Relaxed point defects in Ca3Mg6Si5 (P63/m)

Each is one defect in a periodic cell, named by the atoms that it adds and removes. Nearby atoms may have rearranged, and its site needn't be the most stable one. Unless it was free, the lattice is the bulk crystal's, which may come from another functional.

Ca in place of one Si atom (Ca19Mg36Si29, charge +1, atomic moments summing to 0.2 μB), relaxed in r2SCAN:
84
Lattice="10.9753 6.3366 0 0 12.6732 0 0 0 13.0605" pbc="T T T"
Mg 1.259 5.931 0.586
Mg 8.889 10.752 0.667
Mg 0.878 2.381 0.787
Mg 8.156 15.298 0.926
Mg 5.491 4.27 0.978
Mg 8.284 5.756 1.002
Si 0.023 8.435 1.028
Si 7.3 8.426 1.031
Mg 4.625 12.105 1.036
Si 3.69 14.751 1.003
Mg 4.513 8.943 1.059
Mg 1.837 10.615 1.055
Si 3.809 6.344 1.214
Si 7.228 12.783 1.189
Si 10.932 18.876 1.171
Ca 6.821 10.554 3.249
Ca 10.924 10.79 3.239
Ca 3.192 4.139 3.269
Ca 5.877 6.858 3.273
Ca 2.087 7.835 3.271
Ca 9.414 7.859 3.258
Si 3.647 10.551 3.265
Ca 2.081 13.297 3.273
Ca 9.276 13.542 3.262
Ca 5.724 14.285 3.258
Si 7.329 16.845 3.268
Ca 10.371 16.874 3.265
Si 3.821 6.359 5.327
Si 7.241 12.775 5.327
Si 10.926 18.867 5.362
Mg 8.288 5.759 5.528
Si 0.01 8.44 5.502
Si 7.319 8.449 5.491
Mg 4.524 8.952 5.454
Mg 1.84 10.605 5.473
Mg 4.639 12.1 5.495
Si 3.684 14.753 5.517
Mg 5.495 4.275 5.557
Mg 8.161 15.295 5.601
Mg 0.864 2.401 5.731
Mg 1.251 5.918 5.909
Mg 8.901 10.762 5.869
Mg 6.21 6.849 7.453
Mg 5.563 14.623 7.494
Mg 10.17 16.546 7.452
Mg 2.863 3.676 7.608
Si 7.317 4.226 7.599
Mg 9.121 8.33 7.575
Mg 1.824 8.422 7.594
Mg 6.422 10.01 7.598
Si 3.663 10.542 7.564
Si 10.965 10.548 7.605
Mg 2.717 13.208 7.572
Mg 10.005 13.289 7.594
Si 0.038 0.081 7.744
Si 3.577 6.285 7.727
Si 7.384 12.591 7.706
Ca 0.657 2.145 9.794
Ca 5.212 4.719 9.795
Ca 1.455 5.821 9.797
Ca 8.816 5.786 9.79
Ca 4.252 8.439 9.794
Si 7.258 8.395 9.797
Ca 8.862 11.003 9.793
Ca 1.541 11.085 9.789
Ca 5.173 12.105 9.791
Si 3.739 14.749 9.786
Ca 7.943 14.822 9.788
Si 10.971 14.85 9.785
Si 0.042 0.076 11.851
Si 3.563 6.295 11.884
Si 7.376 12.598 11.861
Mg 2.847 3.674 11.979
Si 7.311 4.235 11.992
Mg 9.116 8.322 12.011
Mg 1.817 8.438 11.979
Mg 6.419 10.007 11.989
Si 10.97 10.538 11.993
Si 3.649 10.552 12.019
Mg 2.727 13.209 12.004
Mg 9.997 13.292 11.988
Mg 6.212 6.849 12.132
Mg 5.573 14.616 12.093
Mg 10.165 16.537 12.13

Ca in place of one Si atom (Ca19Mg36Si29, charge -1, atomic moments summing to 0.3 μB), loosely relaxed in r2SCAN:
84
Lattice="10.9753 6.3366 0 0 12.6732 0 0 0 13.0605" pbc="T T T"
Si 3.584 2.075 1.042
Mg 5.331 4.263 0.964
Mg 1.015 5.884 0.978
Ca 10.886 6.291 0.97
Si 7.4 8.401 1.041
Si 0.017 8.542 1.042
Mg 4.587 8.863 0.975
Mg 9.155 10.65 0.989
Mg 4.624 12.113 0.988
Mg 8.15 15.276 0.977
Mg 0.859 2.874 1.172
Mg 7.889 5.659 1.186
Si 3.661 6.358 1.23
Mg 2.066 10.461 1.203
Si 7.304 12.682 1.183
Ca 3.048 4.237 3.315
Si 7.183 4.188 3.336
Si 0.016 4.362 3.344
Ca 5.772 6.899 3.337
Ca 2.125 7.931 3.325
Ca 9.41 8.114 3.35
Ca 6.716 10.555 3.259
Ca 2.256 13.18 3.316
Ca 9.457 13.225 3.252
Ca 5.751 14.264 3.25
Si 3.759 10.475 3.356
Ca 10.27 16.772 3.359
Si 10.95 6.356 5.155
Si 7.29 12.7 5.326
Si 3.633 6.351 5.397
Si 3.656 2.112 5.498
Mg 0.834 2.57 5.537
Mg 0.968 5.815 5.528
Mg 8.332 5.801 5.53
Si 7.323 8.47 5.503
Mg 4.525 8.925 5.541
Mg 4.682 12.094 5.541
Si 10.96 14.788 5.513
Mg 8.116 15.247 5.541
Mg 5.438 4.309 5.555
Mg 1.777 10.688 5.559
Mg 9.124 10.729 5.563
Mg 2.827 3.777 7.531
Mg 6.304 6.901 7.533
Mg 1.878 8.33 7.506
Mg 9.189 8.368 7.493
Mg 2.665 13.235 7.526
Mg 5.503 14.677 7.537
Mg 10.13 16.431 7.529
Si 7.296 4.216 7.565
Si 0.009 4.264 7.57
Mg 6.498 10.086 7.57
Si 3.691 10.545 7.576
Si 0.014 12.673 7.608
Mg 9.981 13.255 7.566
Si 7.335 12.666 7.729
Si 3.687 6.33 7.786
Ca 0.648 2.173 9.671
Ca 8.77 5.817 9.671
Ca 1.576 11.006 9.672
Ca 5.177 4.696 9.809
Ca 1.5 5.83 9.813
Ca 4.311 8.462 9.81
Si 7.353 8.473 9.776
Ca 8.887 11.076 9.805
Ca 5.152 12.129 9.811
Si 3.657 14.776 9.773
Ca 7.913 14.804 9.802
Si 10.967 14.801 9.777
Si -0.001 12.663 11.34
Si 3.668 6.333 11.893
Si 7.326 12.671 11.858
Mg 2.788 3.73 12.038
Si 7.247 4.211 12.011
Si 0.011 4.305 12.009
Mg 6.341 6.902 12.013
Mg 9.271 8.373 12.003
Mg 6.522 10.072 12.033
Si 3.698 10.528 12.005
Mg 2.588 13.146 12.03
Mg 9.983 13.285 12.035
Mg 10.101 16.474 11.96
Mg 1.86 8.382 12.05
Mg 5.46 14.646 12.059

Mg in place of one Si atom (Ca18Mg37Si29, charge -2), loosely relaxed in r2SCAN:
84
Lattice="10.9753 6.3366 0 0 12.6732 0 0 0 13.0605" pbc="T T T"
Si 3.66 2.117 1.047
Mg 5.431 4.302 0.996
Mg 1.005 5.826 0.99
Mg 10.966 6.338 1.011
Si 7.329 8.434 1.046
Si 0.018 8.453 1.045
Mg 4.527 8.902 0.997
Mg 9.14 10.651 0.997
Mg 4.641 12.117 0.998
Mg 8.142 15.267 0.983
Mg 0.847 2.736 1.086
Mg 8.172 5.709 1.103
Mg 1.926 10.563 1.108
Si 3.658 6.35 1.212
Si 7.305 12.674 1.202
Ca 3.05 4.214 3.288
Si 7.217 4.197 3.333
Si 0.009 4.294 3.314
Ca 5.8 6.886 3.29
Ca 2.106 7.941 3.287
Ca 9.442 8.002 3.262
Si 3.699 10.499 3.31
Ca 6.697 10.545 3.257
Ca 2.191 13.194 3.265
Ca 9.475 13.223 3.257
Ca 5.752 14.288 3.26
Ca 10.293 16.861 3.263
Si 10.956 6.347 5.243
Si 7.295 12.687 5.333
Si 3.633 6.339 5.355
Si 3.645 2.104 5.495
Mg 0.831 2.569 5.522
Mg 5.447 4.298 5.527
Mg 0.973 5.806 5.516
Mg 8.325 5.784 5.508
Si 7.319 8.46 5.487
Mg 4.504 8.916 5.523
Mg 1.779 10.667 5.531
Mg 9.126 10.687 5.532
Mg 4.663 12.105 5.523
Si 10.956 14.8 5.49
Mg 8.126 15.266 5.506
Mg 2.83 3.768 7.534
Mg 6.31 6.899 7.532
Mg 1.851 8.343 7.524
Mg 9.174 8.363 7.507
Mg 2.653 13.235 7.528
Mg 5.511 14.689 7.539
Mg 10.129 16.436 7.527
Si 0.003 4.244 7.564
Si 7.308 4.222 7.561
Mg 6.488 10.093 7.558
Si 3.67 10.556 7.569
Mg 9.978 13.247 7.559
Si 0.007 0.004 7.656
Si 7.332 12.67 7.742
Si 3.676 6.343 7.753
Ca 0.634 2.143 9.721
Ca 8.802 5.821 9.72
Ca 1.546 11.038 9.725
Ca 5.192 4.71 9.794
Ca 1.497 5.82 9.795
Si 0.004 8.464 9.774
Ca 4.297 8.467 9.8
Si 7.327 8.461 9.774
Ca 8.874 11.047 9.814
Ca 5.139 12.14 9.816
Si 3.666 14.787 9.776
Ca 7.942 14.83 9.816
Si 10.974 6.336 11.515
Si 3.661 6.336 11.874
Si 7.325 12.679 11.866
Mg 2.804 3.743 12.039
Si 7.264 4.218 11.989
Mg 6.335 6.893 12.045
Si 3.676 10.547 12.008
Si 10.974 10.62 11.996
Mg 9.993 13.272 12.025
Mg 5.48 14.687 12.041
Mg 9.283 8.308 12.135
Mg 1.852 8.375 12.05
Mg 6.499 10.076 12.05
Mg 2.541 13.154 12.142
Mg 10.113 16.559 12.132

Mg in place of one Si atom (Ca18Mg37Si29, charge -1, atomic moments summing to 0.2 μB), relaxed in r2SCAN:
84
Lattice="10.9753 6.3366 0 0 12.6732 0 0 0 13.0605" pbc="T T T"
Mg 0.029 0.031 1.006
Mg 5.41 4.302 0.986
Mg 1.002 5.832 0.99
Si 7.337 8.429 1.046
Si 0.017 8.452 1.049
Mg 4.53 8.895 0.991
Mg 9.135 10.658 0.999
Mg 4.638 12.113 0.999
Mg 8.15 15.256 0.981
Si 3.629 2.104 1.053
Mg 0.834 2.768 1.097
Mg 8.13 5.728 1.069
Mg 1.924 10.539 1.098
Si 3.653 6.35 1.211
Si 7.3 12.675 1.198
Ca 3.036 4.226 3.29
Si 7.265 4.221 3.289
Ca 5.797 6.888 3.289
Ca 2.116 7.934 3.292
Ca 9.432 8.016 3.289
Si 3.691 10.51 3.306
Ca 6.698 10.549 3.261
Si 10.973 10.63 3.321
Ca 2.183 13.195 3.286
Ca 9.469 13.217 3.259
Ca 5.765 14.289 3.257
Ca 10.331 16.846 3.288
Si 10.957 6.347 5.253
Si 7.293 12.695 5.33
Si 3.636 6.344 5.357
Si 3.656 2.114 5.487
Mg 0.826 2.574 5.525
Mg 5.454 4.317 5.538
Mg 0.975 5.801 5.523
Mg 8.329 5.793 5.525
Si 7.314 8.462 5.488
Mg 4.502 8.919 5.524
Mg 1.785 10.67 5.544
Mg 9.12 10.693 5.541
Mg 4.665 12.11 5.525
Si 10.961 14.794 5.496
Mg 8.141 15.26 5.522
Mg 2.822 3.768 7.531
Mg 6.309 6.903 7.538
Mg 1.854 8.344 7.522
Mg 9.173 8.362 7.508
Mg 2.655 13.237 7.527
Mg 5.512 14.684 7.532
Mg 10.135 16.436 7.53
Si 0.002 4.243 7.567
Si 7.306 4.222 7.564
Mg 6.485 10.09 7.558
Si 3.673 10.557 7.569
Mg 9.979 13.243 7.559
Si 0.007 0.004 7.663
Si 3.676 6.335 7.749
Si 7.333 12.668 7.738
Ca 0.626 2.146 9.721
Ca 8.8 5.817 9.726
Ca 1.551 11.036 9.72
Si 3.654 2.11 9.782
Ca 5.188 4.709 9.796
Ca 1.495 5.817 9.796
Si 0.003 8.465 9.784
Ca 4.292 8.464 9.797
Si 7.326 8.457 9.777
Ca 8.872 11.045 9.81
Ca 5.146 12.14 9.81
Ca 7.937 14.816 9.808
Si 10.969 18.999 11.533
Si 3.659 6.329 11.872
Si 7.323 12.674 11.863
Mg 2.797 3.741 12.038
Si 7.263 4.215 12.005
Mg 6.324 6.905 12.027
Mg 1.854 8.364 12.046
Mg 6.501 10.073 12.042
Si 3.677 10.544 12.007
Si 10.972 10.621 11.999
Mg 9.989 13.261 12.026
Mg 5.472 14.671 12.047
Mg 9.283 8.32 12.126
Mg 2.566 13.16 12.104
Mg 10.139 16.521 12.095

Si in place of one Ca atom (Ca17Mg36Si31, charge +2), loosely relaxed in r2SCAN:
84
Lattice="10.9753 6.3366 0 0 12.6732 0 0 0 13.0605" pbc="T T T"
Mg 4.496 8.826 0.831
Mg 1.758 10.644 0.917
Si 3.698 2.143 1.015
Mg 5.468 4.336 0.972
Mg 0.992 5.777 1.037
Mg 8.331 5.773 1.007
Si 0.003 8.432 1.039
Si 7.319 8.45 1.043
Mg 9.129 10.674 1.019
Mg 4.604 12.168 0.992
Mg 8.124 15.232 0.988
Mg 0.952 2.582 1.16
Si 3.64 6.322 1.223
Si 7.276 12.657 1.201
Si 0.023 0.058 1.41
Ca 3.069 4.153 3.271
Ca 5.819 6.845 3.264
Ca 2.107 7.973 3.265
Ca 9.361 8.057 3.26
Ca 6.607 10.557 3.267
Si 10.965 10.607 3.262
Si 3.437 10.78 3.308
Si 1.714 12.477 3.263
Ca 9.437 13.203 3.264
Ca 5.675 14.279 3.267
Ca 10.29 16.738 3.269
Si 7.314 16.89 3.264
Si 0.003 0.075 5.11
Si 3.628 6.348 5.319
Si 7.276 12.663 5.327
Mg 0.946 2.582 5.357
Si 3.695 2.151 5.524
Mg 0.987 5.78 5.49
Mg 8.318 5.769 5.496
Si 7.299 8.461 5.477
Mg 9.122 10.666 5.51
Si 10.967 14.777 5.49
Mg 8.127 15.231 5.537
Mg 5.463 4.34 5.575
Mg 4.483 8.885 5.646
Mg 4.606 12.174 5.555
Mg 1.749 10.667 5.652
Mg 2.817 3.797 7.49
Si 0.022 4.217 7.538
Mg 9.232 8.348 7.46
Mg 6.516 10.102 7.546
Si 0.112 12.604 7.541
Mg 9.972 13.203 7.517
Mg 5.532 14.723 7.536
Mg 10.136 16.376 7.548
Mg 6.39 6.894 7.568
Mg 1.855 8.344 7.559
Si 3.686 10.58 7.607
Mg 2.732 13.301 7.582
Si 7.357 16.904 7.584
Si 3.72 6.369 7.71
Si 7.323 12.677 7.719
Ca 0.61 2.163 9.791
Si 3.622 2.157 9.796
Ca 5.222 4.737 9.793
Ca 1.523 5.784 9.793
Ca 8.903 5.77 9.789
Si 7.447 8.405 9.785
Si 0.013 8.474 9.795
Ca 4.33 8.482 9.798
Ca 1.588 11.064 9.787
Ca 8.885 11.053 9.789
Ca 5.172 12.174 9.797
Ca 7.953 14.801 9.79
Si 3.714 6.388 11.881
Si 7.316 12.685 11.866
Si 0.014 4.225 12.038
Si 7.338 4.236 11.996
Mg 6.394 6.892 12.005
Mg 1.844 8.344 12.016
Si 3.652 10.591 12.005
Si 0.067 12.627 12.05
Mg 2.711 13.297 12.036
Mg 5.52 14.724 12.039
Mg 10.128 16.37 12.049
Mg 2.821 3.807 12.109
Mg 9.216 8.365 12.094
Mg 6.516 10.115 12.056
Mg 9.975 13.201 12.059

Si in place of one Ca atom (Ca17Mg36Si31, charge -2), relaxed in r2SCAN:
84
Lattice="10.9753 6.3366 0 0 12.6732 0 0 0 13.0605" pbc="T T T"
Si 3.643 2.157 0.981
Mg 5.439 4.343 1.003
Mg 0.984 5.804 1.034
Mg 8.323 5.793 1.008
Mg 1.859 10.728 1.048
Mg 9.101 10.676 1.02
Mg 8.148 15.254 1.016
Mg 0.838 2.655 1.121
Si 7.334 8.447 1.057
Mg 4.493 8.936 1.052
Mg 4.559 12.114 1.07
Si 10.971 14.798 1.056
Si 0.058 0.069 1.186
Si 3.642 6.352 1.21
Si 7.262 12.68 1.204
Si 2.272 13.192 2.355
Ca 3.016 4.113 3.251
Ca 5.801 6.877 3.285
Ca 9.476 7.933 3.293
Ca 2.133 7.988 3.28
Ca 6.655 10.52 3.286
Si 3.66 10.562 3.291
Si 10.929 10.598 3.258
Ca 9.444 13.233 3.272
Ca 5.694 14.286 3.277
Si 7.317 16.891 3.26
Ca 10.378 16.914 3.301
Mg 0.976 2.444 5.281
Si 3.617 6.31 5.327
Si 7.283 12.665 5.332
Si 10.929 6.313 5.424
Mg 0.986 5.745 5.497
Mg 8.292 5.766 5.539
Si 7.322 8.439 5.496
Mg 4.493 8.896 5.516
Mg 9.136 10.64 5.514
Mg 1.829 10.733 5.454
Mg 4.595 12.158 5.469
Si 3.712 14.81 5.53
Si 10.963 14.784 5.484
Mg 8.136 15.244 5.547
Mg 5.44 4.317 5.572
Mg 2.797 3.766 7.502
Si 0.013 4.203 7.547
Mg 9.233 8.325 7.47
Mg 1.858 8.379 7.497
Mg 6.481 10.105 7.522
Mg 2.629 13.245 7.531
Mg 9.981 13.215 7.527
Mg 10.142 16.461 7.528
Si 7.322 4.228 7.605
Mg 6.323 6.914 7.559
Si 3.655 10.573 7.557
Mg 5.481 14.712 7.578
Si 3.664 6.342 7.73
Si 7.323 12.687 7.735
Si 0.002 12.656 7.827
Ca 0.613 2.135 9.804
Si 3.644 2.114 9.805
Ca 5.165 4.727 9.801
Ca 1.494 5.812 9.779
Ca 8.803 5.813 9.826
Si 0.011 8.454 9.795
Ca 4.275 8.49 9.782
Si 7.316 8.463 9.803
Ca 8.861 11.047 9.781
Ca 1.543 11.064 9.801
Ca 5.136 12.144 9.797
Ca 7.941 14.798 9.795
Si 10.972 18.979 11.847
Si 3.655 6.366 11.864
Si 7.325 12.669 11.865
Mg 2.799 3.79 12.047
Si 7.282 4.223 12.041
Si 3.655 10.569 12.017
Si 10.963 10.585 12.024
Mg 5.466 14.657 12.026
Mg 6.3 6.917 12.061
Mg 1.858 8.382 12.074
Mg 9.193 8.357 12.091
Mg 6.465 10.098 12.065
Mg 2.654 13.217 12.078
Mg 9.978 13.23 12.055
Mg 10.142 16.412 12.054

Si in place of one Ca atom (Ca17Mg36Si31, charge +1, atomic moments summing to 0.4 μB), loosely relaxed in r2SCAN:
84
Lattice="10.9753 6.3366 0 0 12.6732 0 0 0 13.0605" pbc="T T T"
Mg 4.485 8.851 0.874
Mg 1.763 10.67 0.944
Si 3.698 2.135 1.013
Mg 5.468 4.327 0.981
Mg 0.993 5.775 1.042
Mg 8.322 5.764 1.025
Si 0.005 8.438 1.041
Si 7.32 8.449 1.048
Mg 9.133 10.665 1.027
Mg 4.597 12.162 1.01
Mg 8.13 15.228 0.988
Mg 0.947 2.565 1.169
Si 3.643 6.323 1.222
Si 7.28 12.653 1.198
Si 0.002 0.055 1.359
Ca 3.062 4.141 3.267
Ca 5.823 6.841 3.267
Ca 2.114 7.98 3.267
Ca 9.384 8.036 3.261
Ca 6.606 10.554 3.263
Si 10.968 10.604 3.265
Si 3.448 10.761 3.291
Si 1.79 12.642 3.278
Ca 9.439 13.208 3.265
Ca 5.681 14.269 3.266
Ca 10.313 16.784 3.267
Si 7.305 16.869 3.265
Si 10.96 6.398 5.168
Si 3.637 6.335 5.317
Si 7.276 12.657 5.326
Mg 0.937 2.562 5.358
Si 3.683 2.131 5.513
Mg 0.992 5.778 5.489
Mg 8.313 5.763 5.493
Si 7.301 8.46 5.475
Mg 9.126 10.661 5.504
Mg 4.601 12.16 5.529
Si 10.966 14.781 5.486
Mg 8.129 15.225 5.535
Mg 5.467 4.324 5.555
Mg 4.479 8.883 5.622
Mg 1.756 10.68 5.617
Mg 2.82 3.791 7.49
Si 0.024 4.212 7.54
Mg 9.232 8.345 7.463
Mg 6.51 10.107 7.537
Mg 9.982 13.203 7.526
Mg 5.524 14.714 7.538
Mg 10.138 16.387 7.547
Mg 6.378 6.895 7.56
Mg 1.854 8.352 7.553
Si 3.679 10.577 7.595
Si 0.095 12.612 7.597
Mg 2.719 13.289 7.577
Si 7.349 16.904 7.579
Si 3.709 6.368 7.714
Si 7.332 12.681 7.723
Ca 0.616 2.15 9.791
Si 3.641 2.155 9.789
Ca 5.217 4.737 9.791
Ca 1.526 5.786 9.792
Ca 8.888 5.783 9.794
Si 7.421 8.419 9.787
Si 0.018 8.458 9.792
Ca 4.323 8.481 9.796
Ca 8.882 11.05 9.79
Ca 1.572 11.059 9.79
Ca 5.175 12.166 9.794
Ca 7.954 14.801 9.791
Si 3.708 6.384 11.88
Si 7.323 12.687 11.861
Si 0.015 4.223 12.042
Si 7.334 4.238 12.002
Mg 6.385 6.896 12.016
Mg 1.847 8.353 12.026
Si 3.651 10.591 12.008
Si 0.068 12.628 11.991
Mg 2.707 13.292 12.024
Mg 5.516 14.72 12.033
Mg 10.134 16.385 12.046
Mg 2.82 3.801 12.108
Mg 9.225 8.354 12.104
Mg 6.51 10.118 12.066
Mg 9.982 13.203 12.056

Si in place of one Ca atom (Ca17Mg36Si31, charge -1, atomic moments summing to 0.2 μB), loosely relaxed in r2SCAN:
84
Lattice="10.9753 6.3366 0 0 12.6732 0 0 0 13.0605" pbc="T T T"
Mg 1.803 10.691 0.943
Mg 5.462 4.328 1.031
Mg 0.992 5.803 1.041
Mg 8.352 5.787 1.001
Si 0.004 8.465 1.048
Mg 4.484 8.934 1.021
Mg 9.112 10.663 1.038
Mg 4.633 12.121 0.963
Si 3.621 14.749 1.027
Mg 8.154 15.258 1.027
Mg 0.846 2.64 1.119
Si 7.336 8.449 1.063
Si 0.072 0.08 1.216
Si 3.649 6.339 1.221
Si 7.294 12.682 1.203
Si 2.256 13.078 2.514
Si 3.522 10.781 3.208
Ca 3.019 4.126 3.27
Ca 5.824 6.859 3.279
Ca 9.472 7.943 3.306
Ca 2.141 8.027 3.269
Ca 6.62 10.541 3.273
Si 10.944 10.593 3.266
Ca 9.453 13.232 3.276
Ca 5.696 14.264 3.279
Si 7.324 16.878 3.266
Ca 10.396 16.921 3.308
Mg 0.95 2.471 5.332
Si 3.628 6.343 5.315
Si 7.284 12.663 5.33
Si 10.909 6.334 5.427
Si 3.699 2.14 5.531
Mg 0.995 5.768 5.497
Mg 8.285 5.763 5.528
Si 7.304 8.455 5.486
Mg 4.494 8.921 5.533
Mg 9.132 10.643 5.506
Mg 1.801 10.761 5.503
Mg 4.599 12.176 5.504
Si 10.968 14.792 5.481
Mg 8.135 15.242 5.541
Mg 5.443 4.325 5.568
Mg 2.8 3.765 7.513
Si 0.015 4.204 7.542
Mg 9.233 8.324 7.461
Mg 1.856 8.377 7.499
Mg 6.488 10.106 7.526
Mg 9.983 13.215 7.525
Mg 10.134 16.455 7.529
Si 7.321 4.228 7.598
Mg 6.327 6.909 7.55
Si 3.657 10.578 7.56
Mg 2.633 13.256 7.552
Mg 5.494 14.715 7.567
Si 3.668 6.347 7.718
Si 7.325 12.686 7.732
Si 0.005 12.651 7.828
Ca 0.601 2.143 9.803
Si 3.644 2.127 9.809
Ca 5.183 4.724 9.801
Ca 1.491 5.795 9.779
Ca 8.799 5.806 9.827
Si 0.006 8.439 9.789
Ca 4.283 8.48 9.779
Si 7.329 8.458 9.805
Ca 1.539 11.046 9.795
Ca 8.874 11.049 9.777
Ca 5.143 12.14 9.788
Ca 7.939 14.804 9.79
Si 3.66 6.346 11.873
Si 7.312 12.665 11.861
Si 10.973 18.968 11.874
Si 7.285 4.22 12.046
Mg 1.844 8.35 12.042
Mg 6.482 10.081 12.046
Si 3.652 10.556 11.99
Si 10.965 10.578 12.038
Mg 2.649 13.231 12.036
Mg 5.484 14.672 12.038
Mg 10.13 16.39 12.031
Mg 2.793 3.768 12.064
Mg 6.31 6.904 12.065
Mg 9.19 8.362 12.084
Mg 9.968 13.217 12.061

Si in place of one Mg atom (Ca18Mg35Si31, charge -2), relaxed in r2SCAN:
84
Lattice="10.9753 6.3366 0 0 12.6732 0 0 0 13.0605" pbc="T T T"
Mg 4.472 8.833 0.929
Mg 0.842 2.616 1.043
Mg 5.458 4.318 0.992
Mg 8.278 5.779 1.003
Si 7.167 8.294 1.004
Si 0.01 8.492 1.041
Mg 1.797 10.666 0.995
Mg 4.684 12.069 0.98
Si 3.695 14.754 1.034
Mg 8.144 15.218 0.973
Mg 0.942 5.818 1.064
Si 7.424 12.543 1.135
Si 3.586 6.288 1.197
Si 10.955 6.368 1.212
Si 9.511 10.884 1.304
Ca 5.801 6.846 3.229
Ca 9.422 8.112 3.15
Ca 6.754 10.477 3.155
Si 3.659 10.559 3.249
Ca 9.52 13.223 3.243
Ca 5.78 14.245 3.23
Si 7.289 16.847 3.247
Ca 3.03 4.175 3.267
Si 0.05 4.309 3.336
Ca 2.125 7.952 3.268
Ca 2.167 13.196 3.266
Ca 10.335 16.89 3.254
Si 3.699 6.357 5.33
Si 10.939 6.354 5.305
Si 7.301 12.658 5.295
Mg 0.854 2.582 5.519
Mg 5.466 4.294 5.511
Mg 1.067 5.792 5.55
Mg 8.307 5.798 5.474
Si -0.001 8.465 5.491
Si 7.325 8.46 5.458
Mg 4.511 8.939 5.484
Mg 1.794 10.67 5.522
Mg 9.121 10.677 5.536
Mg 4.67 12.108 5.51
Si 3.673 14.768 5.482
Mg 8.149 15.238 5.505
Mg 6.288 6.892 7.504
Mg 1.847 8.373 7.545
Mg 9.158 8.358 7.529
Mg 6.484 10.074 7.541
Mg 2.655 13.247 7.541
Mg 9.983 13.234 7.532
Mg 5.526 14.664 7.519
Mg 10.132 16.459 7.521
Mg 2.815 3.72 7.561
Si 0.005 4.22 7.587
Si 7.314 4.229 7.556
Si 3.657 10.554 7.563
Si 0.001 0.016 7.719
Si 3.643 6.319 7.733
Si 7.351 12.651 7.716
Ca 0.59 2.161 9.836
Ca 5.191 4.707 9.789
Ca 1.454 5.806 9.811
Ca 8.804 5.832 9.8
Ca 4.282 8.457 9.806
Si 7.312 8.468 9.784
Ca 8.863 11.037 9.788
Ca 1.526 11.081 9.789
Ca 5.169 12.111 9.788
Si 3.664 14.772 9.777
Ca 7.953 14.806 9.775
Si 10.974 14.809 9.787
Si 7.321 12.674 11.814
Si 3.631 6.317 11.863
Si 10.953 6.366 11.871
Mg 6.275 6.852 12.047
Mg 1.805 8.332 12.037
Si 3.634 10.553 12.005
Mg 5.505 14.689 12.023
Mg 10.131 16.439 12.043
Si 7.309 16.877 11.988
Mg 2.78 3.769 12.081
Mg 6.518 10.09 12.125
Si 10.933 10.594 12.069
Mg 2.643 13.223 12.061
Mg 9.962 13.195 12.131
Mg 9.162 8.467 12.262

Si in place of one Mg atom (Ca18Mg35Si31, charge +1, atomic moments summing to 0.3 μB), loosely relaxed in r2SCAN:
84
Lattice="10.9753 6.3366 0 0 12.6732 0 0 0 13.0605" pbc="T T T"
Mg 0.825 2.556 1.029
Mg 5.498 4.31 1.035
Mg 1.004 5.843 1.012
Mg 8.335 5.788 0.996
Si 0.022 8.465 1.037
Si 7.358 8.497 1.041
Mg 4.506 8.924 0.995
Mg 1.825 10.658 1.018
Mg 4.72 12.08 0.966
Mg 8.179 15.198 0.952
Si 7.494 12.458 1.108
Si 3.711 14.753 1.058
Si 3.682 6.334 1.197
Si 9.243 10.518 1.216
Si 0.012 12.665 1.217
Ca 5.837 6.87 3.249
Si 10.899 10.616 3.21
Si 7.309 16.849 3.247
Ca 3.02 4.204 3.254
Ca 2.136 7.96 3.272
Ca 9.447 7.981 3.254
Ca 6.723 10.514 3.275
Si 3.692 10.553 3.261
Ca 2.185 13.185 3.27
Ca 9.505 13.248 3.279
Ca 5.803 14.238 3.266
Ca 10.346 16.877 3.262
Si 3.693 6.339 5.321
Si 10.963 6.335 5.32
Si 7.318 12.675 5.323
Si 3.649 2.116 5.481
Mg 5.471 4.295 5.496
Mg 8.317 5.787 5.519
Si 7.321 8.449 5.481
Si 0.006 8.469 5.49
Mg 4.501 8.922 5.516
Mg 1.817 10.663 5.52
Mg 9.127 10.669 5.549
Mg 4.674 12.119 5.535
Mg 8.151 15.255 5.527
Mg 0.832 2.547 5.572
Mg 1.057 5.84 5.609
Mg 6.277 6.888 7.505
Mg 9.146 8.362 7.543
Mg 6.472 10.093 7.538
Mg 2.658 13.234 7.538
Mg 9.961 13.258 7.537
Mg 5.504 14.704 7.533
Mg 10.139 16.466 7.524
Mg 2.822 3.754 7.551
Si 7.306 4.237 7.568
Mg 1.837 8.395 7.555
Si 3.657 10.566 7.571
Si 10.971 10.572 7.59
Si 0.006 0.032 7.723
Si 3.622 6.344 7.721
Si 7.316 12.682 7.724
Ca 0.587 2.134 9.825
Si 3.641 2.125 9.807
Ca 5.183 4.74 9.79
Ca 1.474 5.831 9.793
Ca 8.798 5.82 9.793
Si 0.001 8.489 9.788
Ca 4.276 8.476 9.798
Si 7.304 8.462 9.797
Ca 1.538 11.087 9.793
Ca 8.822 11.073 9.765
Ca 5.139 12.135 9.779
Ca 7.95 14.843 9.773
Si 7.306 12.717 11.825
Si 3.599 6.327 11.862
Si 10.963 6.371 11.878
Si 7.305 4.243 12.016
Mg 1.839 8.38 12.04
Si 3.646 10.574 12.009
Mg 5.493 14.735 12.013
Mg 2.833 3.759 12.116
Mg 6.262 6.892 12.08
Mg 9.116 8.377 12.06
Mg 6.488 10.115 12.053
Mg 2.649 13.222 12.073
Mg 9.95 13.277 12.059
Mg 10.142 16.461 12.054
Si 10.765 10.621 12.205
